Relaxed crystal structures

TbNi2Sn (Fm-3m), relaxed in r2SCAN:
{"group": "Fm-3m", "cell": {"a": 6.445}, "sites": [["Tb", "4a", 0, 0, 0], ["Sn", "4b", 0.5, 0.5, 0.5], ["Ni", "8c", 0.25, 0.25, 0.25]]}

TbNi2In (Fm-3m), relaxed in r2SCAN:
{"group": "Fm-3m", "cell": {"a": 6.461}, "sites": [["Tb", "4a", 0, 0, 0], ["In", "4b", 0.5, 0.5, 0.5], ["Ni", "8c", 0.25, 0.25, 0.25]]}

TbNi2As2 (P4/nmm), relaxed in r2SCAN:
{"group": "P4/nmm", "origin": 2, "cell": {"a": 4.134, "c": 9.281}, "sites": [["Tb", "2c", 0.25, 0.25, 0.7527], ["Ni", "2a", 0.75, 0.25, 0], ["As", "2c", 0.25, 0.25, 0.13], ["As", "2b", 0.75, 0.25, 0.5], ["Ni", "2c", 0.25, 0.25, 0.38]]}

TbNi2As2 (I4/mmm), relaxed in r2SCAN:
{"group": "I4/mmm", "cell": {"a": 4.02, "c": 9.825}, "sites": [["Tb", "2a", 0, 0, 0], ["Ni", "4d", 0, 0.5, 0.25], ["As", "4e", 0, 0, 0.3701]]}

TbNiIn2 (Cmcm), relaxed in r2SCAN:
{"group": "Cmcm", "cell": {"a": 4.323, "b": 10.444, "c": 7.309}, "sites": [["Tb", "4c", 0, 0.4323, 0.25], ["Ni", "4c", 0, 0.7124, 0.25], ["In", "8f", 0, 0.1445, 0.0497]]}

TbMgNi2 (Fm-3m), relaxed in r2SCAN:
{"group": "Fm-3m", "cell": {"a": 6.429}, "sites": [["Tb", "4a", 0, 0, 0], ["Mg", "4b", 0.5, 0.5, 0.5], ["Ni", "8c", 0.25, 0.25, 0.25]]}

TbNi2Sn2 (P4/nmm), relaxed in r2SCAN:
{"group": "P4/nmm", "origin": 2, "cell": {"a": 4.348, "c": 10.105}, "sites": [["Tb", "2c", 0.25, 0.25, 0.7635], ["Ni", "2a", 0.75, 0.25, 0], ["Sn", "2c", 0.25, 0.25, 0.1264], ["Sn", "2b", 0.75, 0.25, 0.5], ["Ni", "2c", 0.25, 0.25, 0.37]]}

TbNi2Pb (Fm-3m), relaxed in r2SCAN:
{"group": "Fm-3m", "cell": {"a": 6.533}, "sites": [["Tb", "4a", 0, 0, 0], ["Pb", "4b", 0.5, 0.5, 0.5], ["Ni", "8c", 0.25, 0.25, 0.25]]}
